Relaxed structures from a DFT study of these cases:
- a Si dangling bond (backed by three Si, a centre of the Pb family) with added F near the interface of SiO2 on Si0.75Ge0.25(110) strained to Si
- a Si dangling bond (backed by three Si, a centre of the Pb family) near the interface of SiO2 on Si0.75Ge0.25(110) strained to Si

They can include metastable forms and reference structures, such as a clean host or a free molecule. Learned potentials proposed many of the starting structures, and made any amorphous part.

A periodic cell (FGe24H6O73Si128, net moment 1 μB), relaxed in HSE06:
232
Lattice="10.8886 0 0 0 11.5491 0 -0.1192 0.8476 31.2664" pbc="T T T"
Si 1.528 4.101 0.546
Si 1.521 0.316 0.625
Si 7.952 2.168 0.636
Si 7.974 6.077 0.632
Si 1.487 7.901 0.608
Si 2.884 6.039 0.667
Si 2.755 9.879 0.692
Si 6.644 0.227 0.848
Si 2.913 2.206 0.779
Si 6.695 4.134 0.837
Si 6.721 8.034 0.846
Si 8.075 9.94 0.803
Si 9.537 2.206 2.433
Si 0.041 4.13 2.447
Si 0.026 0.3 2.497
Si 9.512 6.028 2.452
Ge 0.032 7.955 2.497
Si 9.559 9.926 2.602
Si 4.039 6.046 2.705
Si 4.005 9.911 2.684
Si 5.363 0.253 2.777
Si 4.06 2.181 2.789
Ge 5.416 4.123 2.81
Ge 5.405 7.995 2.798
Si 8.214 2.195 4.427
Si 1.249 0.273 4.534
Si 1.302 4.167 4.478
Si 8.218 6.042 4.48
Si 1.306 7.949 4.537
Si 6.83 0.313 4.583
Ge 2.623 2.203 4.645
Si 6.904 4.111 4.628
Si 2.68 6.054 4.594
Ge 2.658 9.907 4.624
Ge 8.203 9.908 4.589
Si 6.848 7.945 4.669
Si 4.153 6.001 6.447
Si 10.832 7.98 6.428
Si 10.858 0.245 6.499
Si 5.522 0.291 6.52
Ge 9.471 2.169 6.474
Ge -0.011 4.149 6.483
Si 5.531 4.115 6.518
Si 9.497 6.079 6.459
Si 4.16 9.944 6.503
Ge 4.093 2.209 6.588
Si 5.444 7.972 6.554
Si 9.514 9.897 6.579
Si 1.861 7.992 7.697
Ge 2.813 5.963 8.407
Ge 8.12 6.071 8.424
Si 2.841 9.949 8.427
Ge 1.343 0.258 8.462
Si 6.794 0.269 8.49
Si 2.697 2.219 8.528
Si 8.13 2.192 8.471
Si 1.331 4.107 8.476
Si 6.777 4.102 8.494
Si 6.737 8.009 8.52
Si 8.14 9.893 8.499
F 0.939 8.027 9.635
Si 9.491 2.186 10.393
Si -0.011 4.088 10.419
Ge 9.47 6.018 10.45
Si 4.054 6.097 10.431
Si -0.036 11.812 10.444
Ge 5.389 11.807 10.449
Si 3.995 2.199 10.468
Ge 5.398 4.129 10.461
Si 5.418 7.987 10.477
Si 4.012 9.85 10.468
Si 9.432 9.948 10.467
Si 10.671 8.021 10.813
Si 8.122 2.191 12.323
Si 2.661 2.186 12.399
Si 1.3 4.099 12.368
Si 6.741 4.071 12.435
Ge 8.076 6.034 12.438
Ge 2.639 6.074 12.36
Si 6.706 7.99 12.45
Si 2.674 9.895 12.426
Ge 8.101 9.915 12.444
Si 1.325 11.805 12.371
Si 6.735 11.856 12.426
Si 1.263 8.023 12.607
Si 4.014 2.171 14.323
Ge 9.499 2.218 14.261
Si 5.386 4.062 14.35
Si -0.011 4.153 14.314
Ge 4.07 6.067 14.34
Si 9.499 6.056 14.347
Si 5.382 11.835 14.345
Si 5.394 8.036 14.408
Si 4.002 9.921 14.394
Si 9.455 9.869 14.416
Ge -0.005 11.78 14.361
Si 10.815 7.976 14.505
Si 1.43 4.101 16.175
Ge 8.04 6.05 16.226
Si 2.744 2.168 16.279
Ge 8.179 2.196 16.28
Si 6.706 4.084 16.281
Si 2.706 6.032 16.286
Si 8.043 9.916 16.288
Si 1.328 11.847 16.35
Si 6.726 11.834 16.27
Si 6.662 8.022 16.4
Si 2.686 9.925 16.389
Ge 1.286 7.969 16.47
Si 0.164 4.202 18.094
Si 9.484 5.938 18.081
Si 4.082 2.178 18.225
Si 9.649 2.327 18.19
Si 4.018 5.986 18.22
Si 9.382 9.973 18.191
Si 5.428 11.803 18.226
Si 5.416 4.098 18.251
Si 10.62 7.973 18.32
Si -0.057 11.81 18.272
Si 5.262 7.949 18.376
Si 3.983 9.98 18.384
H 3.159 2.167 19.397
O 8.608 2.743 19.396
O 8.565 5.49 19.377
O 1.019 4.351 19.509
O 6.409 11.74 19.546
O 6.363 4.084 19.605
O 3.077 5.99 19.566
O 8.502 10.122 19.577
O 0.832 11.581 19.635
O 6.079 7.695 19.802
O 3.106 10.283 19.755
Si 7.938 4.111 19.95
Si 1.896 5.346 20.447
Si 7.401 10.876 20.477
Si 0.261 7.932 20.59
Si 1.76 10.656 20.589
O 1.006 6.555 21.038
O 1.08 9.261 21.019
H 9.855 7.979 21.289
Si 6.098 8.204 21.332
O 6.629 9.73 21.313
O 8.251 4.112 21.507
O 8.068 11.908 21.521
O 2.505 4.52 21.678
O 4.622 8.228 22.007
O 1.959 11.48 21.95
O 6.983 7.228 22.293
O 3.091 2.114 22.587
O 4.954 3.98 22.583
Si 3.36 3.697 22.744
Si 7.701 0.838 23.019
O 6.609 2.016 23.027
Si 8.716 4.598 22.952
O 9.171 6.158 23.008
Si 2.084 0.99 23.159
O 9.96 3.72 23.454
Si 8.096 7.278 23.487
O 0.708 1.697 23.637
Si 6.083 3.417 23.612
Si 4.449 8.348 23.613
O 8.419 8.868 23.659
O 9.038 1.276 23.78
O 7.364 4.381 23.834
O 7.023 11.166 23.792
O 3.216 9.297 23.987
Si 10.213 2.295 24.182
O 4.118 6.876 24.215
O 5.829 8.925 24.246
O 2.942 4.065 24.272
Si 7.235 9.713 24.414
O 2.692 11.792 24.461
O 0.804 10.088 24.842
H 0.382 9.23 24.867
O 7.831 6.855 25.048
Si 2.4 10.283 24.978
O 5.341 3.272 25.051
Si 3.9 3.809 25.561
Si 3.612 6.702 25.746
O 10.129 2.544 25.786
O 2.007 6.936 25.842
O 7.603 9.926 25.97
O 10.298 7.149 26.108
O 9.072 4.887 26.326
O 4.019 5.242 26.308
Si 8.817 6.48 26.28
O 3.259 2.7 26.521
O 2.893 10.044 26.505
H 6.679 12.26 26.482
O 4.362 7.851 26.58
Si 0.811 7.044 26.918
Si 9.473 3.453 26.953
Si 6.785 10.895 26.995
O 5.33 10.268 27.199
Si 4.085 9.279 27.286
O 8.146 2.812 27.631
O 8.158 7.044 27.636
O 1.385 1.336 27.809
O 1.017 8.35 27.828
O 0.879 5.806 27.924
Si 2.659 2.308 27.953
O 10.493 3.619 28.199
O 7.506 10.894 28.438
O 9.885 12.045 28.569
O 2.187 3.664 28.706
O 9.707 9.448 28.71
O 3.755 1.522 28.846
Si 0.803 4.489 28.828
O 3.871 8.886 28.844
O 7.395 4.965 28.924
Si 7.469 3.37 28.994
Si 7.443 6.561 28.994
Si 0.386 9.203 29.026
Si 0.558 12.14 28.973
O 5.947 2.861 29.081
O 5.94 7.159 29.074
O 1.136 10.634 29.116
Si 8.953 10.826 29.097
Si 4.783 7.992 29.846
Si 4.816 2.09 29.921
O 8.322 2.931 30.31
O 8.326 6.987 30.296
O 0.684 1.331 30.406
O 0.565 4.864 30.381
O 0.542 8.502 30.465
O 3.807 6.977 30.646
O 8.86 10.903 30.7
O 5.532 0.93 30.785
H 3.588 10.758 30.827
O 4.011 3.069 30.922
O 5.527 8.997 30.865
H 5.604 5.022 30.985

A periodic cell (FGe24H6O73Si128, net moment 1 μB), relaxed in HSE06:
232
Lattice="10.8886 0 0 0 11.5491 0 -0.1192 0.8476 31.2664" pbc="T T T"
Si 1.491 4.101 0.545
Si 1.473 0.325 0.612
Si 7.911 2.172 0.64
Si 7.943 6.076 0.631
Si 1.441 7.906 0.636
Si 2.839 6.046 0.667
Si 2.707 9.885 0.671
Si 2.876 2.205 0.771
Si 6.655 4.139 0.837
Si 6.694 8.036 0.841
Si 8.049 9.942 0.796
Si 6.612 0.226 0.856
Si 10.866 0.311 2.487
Si 9.473 2.211 2.45
Si -0.002 4.126 2.45
Si 9.47 6.023 2.457
Ge 10.877 7.95 2.549
Si 3.972 9.91 2.644
Si 9.519 9.93 2.606
Si 3.998 6.058 2.7
Si 5.324 0.253 2.78
Si 4.019 2.18 2.78
Ge 5.361 4.128 2.8
Ge 5.372 7.997 2.79
Si 8.123 2.21 4.442
Si 1.207 0.282 4.515
Si 1.266 4.166 4.479
Si 8.162 6.034 4.472
Si 6.762 0.297 4.61
Ge 2.591 2.203 4.639
Si 6.815 4.133 4.64
Si 2.649 6.05 4.593
Si 1.27 7.937 4.584
Ge 2.606 9.904 4.561
Ge 8.156 9.909 4.584
Si 6.803 7.946 4.667
Si 10.776 0.274 6.447
Si 9.446 6.062 6.437
Si 4.077 9.902 6.45
Ge 9.42 2.203 6.452
Ge 10.862 4.156 6.489
Si 4.07 6.042 6.489
Si 10.782 7.955 6.482
Si 5.444 0.266 6.557
Ge 4.065 2.216 6.58
Si 5.465 4.149 6.556
Si 5.418 7.969 6.569
Si 9.478 9.893 6.561
Si 2.486 9.88 8.146
Ge 1.256 0.333 8.391
Ge 8.121 6.063 8.429
Si 1.237 7.939 8.39
Si 6.793 0.264 8.482
Si 2.703 2.221 8.524
Si 8.124 2.191 8.469
Si 1.339 4.113 8.479
Si 6.768 4.101 8.499
Ge 2.719 6.064 8.461
Si 6.744 8.011 8.524
Si 8.145 9.898 8.498
F 3.297 9.839 9.589
Si 9.507 2.189 10.395
Si 0.005 4.087 10.411
Si 4.078 6.097 10.43
Ge 9.562 6.066 10.407
Si 0.033 8.034 10.421
Si 9.52 9.902 10.412
Si -0.021 11.812 10.429
Ge 5.497 0.348 10.486
Si 4.008 2.204 10.472
Ge 5.415 4.129 10.466
Si 5.531 7.907 10.531
Si 4.583 9.87 11.242
Si 2.696 2.185 12.407
Si 8.197 2.219 12.352
Si 1.339 4.1 12.356
Si 6.809 4.094 12.416
Ge 8.2 6.03 12.431
Ge 2.697 6.066 12.365
Si 1.327 8.021 12.408
Ge 8.185 9.902 12.397
Si 1.372 11.8 12.355
Si 6.847 11.872 12.443
Si 6.812 7.963 12.483
Si 2.711 9.895 12.594
Si 4.085 2.166 14.309
Ge 9.574 2.237 14.28
Si 5.45 4.067 14.33
Si 0.072 4.153 14.33
Si 9.588 6.044 14.347
Ge 4.132 6.068 14.343
Ge 0.046 11.78 14.349
Si 5.446 11.82 14.333
Si 0 7.977 14.362
Si 5.453 8.039 14.414
Si 9.517 9.863 14.382
Si 4.054 9.922 14.511
Si 1.512 4.093 16.176
Ge 8.101 6.049 16.208
Si 2.816 2.157 16.27
Ge 8.232 2.191 16.285
Si 6.766 4.083 16.262
Si 2.763 6.038 16.279
Si 8.104 9.909 16.266
Si 1.383 11.846 16.342
Si 6.781 11.827 16.263
Ge 1.33 7.969 16.379
Si 6.72 8.016 16.405
Si 2.726 9.921 16.471
Si 0.221 4.192 18.076
Si 9.542 5.929 18.061
Si 4.15 2.174 18.216
Si 9.702 2.324 18.192
Si 5.474 4.101 18.228
Si 4.071 5.986 18.213
Si 9.436 9.973 18.177
Si 5.482 11.791 18.222
Si 10.675 7.968 18.254
Si -0.002 11.81 18.262
Si 5.314 7.947 18.383
Si 4.024 9.978 18.44
H 3.223 2.171 19.385
O 8.678 2.748 19.411
O 8.637 5.491 19.37
O 1.067 4.34 19.497
O 6.467 11.734 19.54
O 6.425 4.091 19.58
O 3.138 5.967 19.566
O 8.559 10.117 19.57
O 0.909 11.58 19.613
O 6.124 7.673 19.811
O 3.189 10.294 19.836
Si 7.996 4.119 19.942
Si 1.939 5.338 20.432
Si 0.305 7.925 20.53
Si 7.453 10.864 20.471
Si 1.8 10.656 20.6
O 1.05 6.557 21.004
O 1.102 9.257 20.991
H 9.88 7.954 21.199
Si 6.132 8.197 21.333
O 6.676 9.718 21.305
O 8.273 4.131 21.507
O 8.103 11.896 21.528
O 2.52 4.516 21.68
O 4.652 8.227 22.005
O 1.938 11.471 21.976
O 7.004 7.222 22.307
O 3.092 2.103 22.592
O 4.963 3.965 22.584
Si 3.368 3.686 22.743
Si 7.715 0.829 23.019
O 6.625 2.009 23.029
Si 8.728 4.601 22.959
O 9.191 6.159 23.033
Si 2.082 0.987 23.174
O 9.964 3.715 23.467
Si 8.11 7.275 23.502
Si 6.093 3.41 23.614
Si 4.461 8.346 23.608
O 0.715 1.701 23.663
O 8.434 8.865 23.681
O 9.046 1.266 23.793
O 7.371 4.378 23.833
O 7.03 11.158 23.788
O 3.231 9.302 23.976
Si 10.213 2.291 24.195
O 4.111 6.879 24.215
O 2.948 4.058 24.271
O 5.838 8.917 24.253
Si 7.241 9.71 24.42
O 2.691 11.788 24.478
H 0.4 9.201 24.767
O 0.804 10.066 24.819
Si 2.398 10.272 24.967
O 5.347 3.271 25.054
O 7.825 6.85 25.059
Si 3.902 3.806 25.561
Si 3.607 6.704 25.747
O 10.116 2.539 25.8
O 2.004 6.958 25.859
O 7.592 9.934 25.98
O 10.288 7.144 26.127
O 9.058 4.883 26.344
O 4.01 5.242 26.306
Si 8.806 6.476 26.292
H 6.653 0.717 26.473
O 3.258 2.7 26.526
O 2.869 10.02 26.501
O 4.369 7.846 26.583
Si 0.802 7.039 26.931
Si 9.454 3.445 26.963
Si 6.761 10.903 26.991
O 5.306 10.275 27.194
Si 4.072 9.273 27.281
O 8.122 2.807 27.638
O 8.136 7.04 27.645
O 1.373 1.317 27.797
Si 2.644 2.294 27.948
O 0.879 5.775 27.905
O 0.99 8.319 27.882
O 10.469 3.603 28.214
O 7.472 10.909 28.44
O 9.86 12.042 28.552
O 2.165 3.639 28.716
O 9.668 9.447 28.712
O 3.735 1.504 28.847
Si 0.786 4.473 28.827
O 3.85 8.885 28.84
O 7.359 4.96 28.927
Si 7.442 3.365 28.998
Si 7.415 6.555 28.997
Si 0.532 12.133 28.959
O 5.923 2.848 29.09
O 5.913 7.154 29.087
Si 0.34 9.196 29.051
O 1.099 10.625 29.127
Si 8.921 10.833 29.091
Si 4.753 7.992 29.848
Si 4.788 2.079 29.924
O 8.293 2.933 30.319
O 8.302 6.977 30.299
O 0.649 1.337 30.388
O 0.542 4.869 30.375
O 0.462 8.524 30.511
O 3.766 6.986 30.65
O 8.834 10.919 30.696
O 5.495 0.921 30.798
H 3.517 10.753 30.788
O 3.979 3.062 30.92
O 5.492 9 30.868
H 5.567 5.031 30.984

A periodic cell (FGe24H6O73Si128, charge -1), relaxed in HSE06:
232
Lattice="10.8886 0 0 0 11.5491 0 -0.1192 0.8476 31.2664" pbc="T T T"
Si 1.498 0.32 0.639
Si 1.511 4.097 0.557
Si 7.965 6.079 0.64
Si 7.936 2.168 0.652
Si 2.864 6.04 0.682
Si 1.467 7.903 0.654
Si 2.733 9.882 0.716
Si 2.9 2.204 0.788
Si 6.682 4.137 0.85
Si 8.065 9.94 0.813
Si 6.629 0.225 0.863
Si 6.709 8.035 0.851
Si 0.003 0.304 2.511
Si 9.501 2.205 2.462
Si 0.018 4.125 2.457
Si 9.494 6.024 2.465
Ge 0.012 7.954 2.558
Si 9.537 9.929 2.62
Si 4.026 6.049 2.715
Si 3.989 9.908 2.7
Si 5.348 0.25 2.79
Si 4.045 2.18 2.798
Ge 5.399 4.123 2.82
Ge 5.393 7.996 2.803
Si 1.232 0.269 4.545
Si 8.166 2.196 4.463
Si 1.279 4.163 4.49
Si 8.2 6.038 4.49
Si 6.792 0.296 4.616
Si 2.662 6.047 4.6
Si 1.296 7.946 4.591
Ge 2.646 9.905 4.639
Ge 8.187 9.904 4.609
Ge 2.605 2.202 4.651
Si 6.862 4.126 4.658
Si 6.83 7.941 4.675
Si 10.847 0.248 6.51
Si 5.458 0.272 6.547
Ge 9.461 2.172 6.482
Ge -0.023 4.153 6.499
Si 4.088 6.036 6.49
Si 9.482 6.082 6.463
Si 10.852 7.964 6.513
Ge 4.075 2.219 6.591
Si 5.481 4.148 6.552
Si 5.43 7.97 6.563
Si 4.098 9.909 6.552
Si 9.514 9.886 6.589
Si 1.348 7.952 8.398
Ge 1.343 0.263 8.464
Si 6.78 0.282 8.479
Si 2.692 2.216 8.528
Si 8.117 2.203 8.471
Si 1.328 4.098 8.491
Si 6.777 4.119 8.494
Ge 2.723 6.024 8.452
Ge 8.149 6.069 8.453
Si 6.741 7.993 8.515
Si 2.748 9.854 8.473
Si 8.106 9.902 8.482
Si 10.818 0.292 10.434
Si 9.489 2.223 10.389
Si 10.847 4.136 10.407
Si 4.067 6.092 10.428
Ge 9.635 6.2 10.396
Si 0.154 8.228 10.429
F 1.248 9.71 10.436
Si 9.429 9.931 10.409
Ge 5.405 11.81 10.445
Si 4.004 2.197 10.465
Ge 5.407 4.126 10.458
Si 5.436 7.985 10.478
Si 4.045 9.854 10.468
Si 8.128 2.205 12.312
Si 1.312 4.091 12.337
Ge 8.161 6.059 12.349
Si 2.668 2.181 12.396
Si 6.786 4.11 12.409
Ge 2.679 6.042 12.369
Si 6.739 7.977 12.443
Si 2.715 9.882 12.444
Ge 8.125 9.902 12.396
Si 1.343 11.8 12.358
Si 6.766 11.852 12.411
Si 1.315 7.979 12.484
Ge 9.521 2.219 14.244
Si 4.055 2.179 14.299
Si 5.433 4.071 14.329
Si 0.01 4.154 14.289
Ge 4.108 6.061 14.341
Si 9.518 6.055 14.305
Ge 0.017 11.782 14.343
Si 5.419 11.839 14.335
Si -0.036 7.961 14.393
Si 5.424 8.035 14.401
Si 4.044 9.93 14.399
Si 9.489 9.858 14.367
Si 1.455 4.099 16.148
Ge 8.076 6.048 16.198
Si 2.775 2.17 16.253
Ge 8.212 2.195 16.27
Si 6.744 4.083 16.262
Si 2.727 6.032 16.27
Si 8.082 9.908 16.253
Si 1.356 11.847 16.33
Si 6.766 11.831 16.255
Ge 1.305 7.972 16.388
Si 6.697 8.017 16.388
Si 2.713 9.924 16.377
Si 0.195 4.198 18.067
Si 9.517 5.935 18.054
Si 4.114 2.177 18.198
Si 9.679 2.327 18.175
Si 5.447 4.099 18.222
Si 4.042 5.982 18.201
Si 9.409 9.977 18.164
Si 5.453 11.795 18.203
Si 10.653 7.975 18.264
Si -0.026 11.813 18.252
Si 5.286 7.946 18.358
Si 3.999 9.977 18.374
H 3.199 2.167 19.377
O 8.649 2.745 19.396
O 8.605 5.492 19.363
O 1.051 4.346 19.487
O 6.418 11.732 19.541
O 6.394 4.087 19.581
O 3.125 5.971 19.57
O 8.527 10.127 19.556
O 0.857 11.585 19.626
O 6.092 7.684 19.798
O 3.135 10.284 19.761
Si 7.969 4.116 19.927
Si 1.92 5.342 20.424
Si 0.285 7.929 20.534
Si 7.421 10.869 20.456
Si 1.778 10.653 20.574
O 1.031 6.558 21.004
O 1.09 9.258 20.998
H 9.872 7.962 21.226
Si 6.115 8.198 21.32
O 6.66 9.718 21.304
O 8.255 4.121 21.494
O 8.075 11.901 21.515
O 2.499 4.517 21.677
O 4.64 8.229 22.005
O 1.959 11.466 21.952
O 6.99 7.223 22.296
O 3.083 2.107 22.589
O 4.949 3.971 22.579
Si 3.353 3.691 22.737
Si 8.716 4.595 22.94
Si 7.699 0.83 23.008
O 6.605 2.008 23.026
O 9.178 6.153 23.014
Si 2.076 0.981 23.155
O 9.955 3.712 23.451
Si 8.102 7.272 23.487
O 0.7 1.686 23.64
Si 6.081 3.412 23.605
Si 4.458 8.345 23.607
O 8.428 8.863 23.664
O 9.03 1.268 23.782
O 7.362 4.376 23.823
O 7.021 11.157 23.784
O 3.229 9.3 23.982
Si 10.204 2.288 24.18
O 4.11 6.878 24.214
O 2.938 4.06 24.267
O 5.836 8.914 24.253
Si 7.239 9.708 24.411
O 2.681 11.787 24.465
H 0.405 9.194 24.805
O 0.807 10.061 24.836
O 5.339 3.275 25.047
O 7.835 6.85 25.049
Si 2.402 10.274 24.972
Si 3.895 3.806 25.556
Si 3.606 6.704 25.746
O 10.117 2.54 25.785
O 2.003 6.955 25.855
O 7.606 9.929 25.967
O 10.293 7.149 26.129
O 9.068 4.884 26.337
O 4.006 5.241 26.303
Si 8.812 6.477 26.289
O 3.257 2.696 26.52
O 2.889 10.034 26.502
H 6.673 12.259 26.476
O 4.367 7.847 26.581
Si 0.807 7.042 26.936
Si 9.466 3.446 26.959
Si 6.783 10.895 26.991
O 5.328 10.266 27.191
Si 4.085 9.275 27.285
O 8.14 2.808 27.641
O 8.139 7.04 27.64
O 1.387 1.32 27.811
O 0.884 5.783 27.912
O 1.008 8.326 27.877
Si 2.659 2.297 27.953
O 10.491 3.605 28.202
O 7.501 10.897 28.433
O 9.883 12.039 28.569
O 2.184 3.649 28.708
O 9.695 9.445 28.723
O 3.759 1.512 28.841
Si 0.801 4.475 28.832
O 3.867 8.886 28.842
O 7.385 4.961 28.923
Si 7.462 3.366 29.006
Si 7.427 6.557 29.001
Si 0.555 12.132 28.979
O 5.94 2.856 29.09
O 5.921 7.148 29.081
Si 0.369 9.196 29.061
O 1.127 10.625 29.128
Si 8.944 10.827 29.104
Si 4.807 2.083 29.929
Si 4.77 7.991 29.854
O 8.313 2.931 30.322
O 8.312 6.984 30.298
O 0.679 1.331 30.406
O 0.562 4.861 30.379
O 0.503 8.519 30.514
O 3.782 6.988 30.652
O 8.845 10.913 30.704
O 5.521 0.925 30.793
H 3.553 10.753 30.84
O 3.991 3.061 30.919
O 5.52 8.998 30.862
H 5.596 5.026 30.993
